Relaxed surfaces of PdCr2O6 (P42/mnm)

Miller indices refer to the conventional cell with roughly a = 4.4 Å, c = 8.9 Å. A slab's termination, or an adsorbate's site, needn't be the most stable one. Unless it was free, the lattice is the bulk crystal's, which may come from another functional.

A (101) slab (12 Cr, 36 O and 6 Pd atoms), relaxed in r2SCAN:
54
Lattice="4.4369 0 0 0 9.968 0 0 0 25.2126" pbc="T T F"
O 0.367 3.821 6.177
O 1.853 8.807 6.179
O 3.437 1.79 7.149
O 3.221 6.775 7.149
Cr 4.325 3.136 7.497
Cr 2.332 8.121 7.498
Pd 2.183 1 8.492
O 1.236 2.765 8.504
O 3.455 4.257 8.464
Pd 0.038 5.984 8.492
O 0.985 7.749 8.505
O 3.203 9.241 8.466
O 0.832 0.386 9.806
O 1.389 5.37 9.805
Cr 2.213 3.687 10.029
Cr 0.008 8.671 10.03
O 3.224 2.183 10.176
O 3.434 7.167 10.177
Cr 4.433 1.383 11.24
O 0.958 3.068 11.167
Cr 2.225 6.367 11.24
O 1.263 8.052 11.169
O 3.123 4.705 11.293
O 3.535 9.689 11.294
O 1.344 0.854 12.474
O 0.876 5.837 12.473
Pd 0.001 4.043 12.606
Pd 2.22 9.027 12.607
O 3.563 2.249 12.739
O 3.095 7.233 12.739
O 1.317 3.381 13.919
O 0.904 8.365 13.919
O 3.177 0.034 14.045
Cr 2.215 1.719 13.972
O 3.481 5.018 14.044
Cr 0.006 6.703 13.973
O 1.005 0.919 15.036
O 1.216 5.903 15.036
Cr 2.227 4.399 15.182
Cr 4.431 9.383 15.183
O 3.05 2.716 15.407
O 3.608 7.7 15.408
O 3.455 0.337 16.708
Pd 4.401 2.102 16.72
O 0.985 3.829 16.746
O 3.203 5.321 16.707
Pd 2.257 7.086 16.721
O 1.236 8.813 16.748
Cr 0.114 4.949 17.714
Cr 2.107 9.934 17.716
O 1.218 1.313 18.063
O 1.002 6.295 18.063
O 4.072 4.263 19.034
O 2.586 9.25 19.036

A (110) slab (16 Cr, 48 O and 8 Pd atoms, net moment 0.3 μB), relaxed in r2SCAN:
72
Lattice="6.2748 0 0 0 8.9261 0 0 0 26.2351" pbc="T T F"
O 0 8.806 7.135
O 0 2.884 7.183
O 0 6.022 7.157
Cr 0 7.443 8.063
O 1.928 7.303 8.175
O 4.347 7.303 8.175
Cr 0 1.551 8.309
O 1.934 1.592 8.25
O 4.341 1.592 8.25
O 1.989 4.457 8.323
O 4.286 4.457 8.323
Pd 3.137 8.911 8.275
Pd 0 4.462 8.411
Cr 3.137 2.953 8.619
Cr 3.137 5.953 8.608
O 0 0.013 9.465
O 0 2.919 9.646
O 0 6.077 9.633
O 3.137 2.926 10.323
O 3.137 6.008 10.312
O 3.137 0.014 10.402
Pd 0 0.004 11.435
O 1.281 1.541 11.496
O 4.993 1.541 11.496
Cr 0 2.992 11.543
O 1.173 4.474 11.534
O 5.101 4.474 11.534
Cr 0 5.96 11.467
O 1.287 7.397 11.507
O 4.988 7.397 11.507
Cr 3.137 1.408 11.567
Pd 3.137 4.472 11.627
Cr 3.137 7.503 11.642
O 3.137 0.003 12.807
O 3.137 2.878 12.87
O 3.137 6.05 12.878
O 0 0.003 13.428
O 0 2.878 13.365
O 0 6.05 13.357
Pd 0 4.472 14.608
Cr 0 7.503 14.593
Cr 0 1.408 14.668
O 1.856 1.541 14.739
O 4.419 1.541 14.739
Cr 3.137 2.992 14.693
O 1.964 4.474 14.702
O 4.311 4.474 14.702
O 1.85 7.397 14.728
O 4.425 7.397 14.728
Pd 3.137 0.004 14.8
Cr 3.137 5.96 14.768
O 0 0.014 15.833
O 0 2.926 15.912
O 0 6.008 15.923
O 3.137 2.919 16.589
O 3.137 6.077 16.602
O 3.137 0.013 16.77
Cr 0 2.953 17.617
Cr 0 5.953 17.627
Pd 3.137 4.462 17.824
Cr 3.137 1.551 17.927
O 1.149 4.457 17.912
O 5.126 4.457 17.912
O 1.204 1.592 17.985
O 5.071 1.592 17.985
Pd 0 8.911 17.96
O 1.209 7.303 18.06
O 5.065 7.303 18.06
Cr 3.137 7.443 18.172
O 3.137 2.884 19.052
O 3.137 6.022 19.078
O 3.137 8.806 19.1
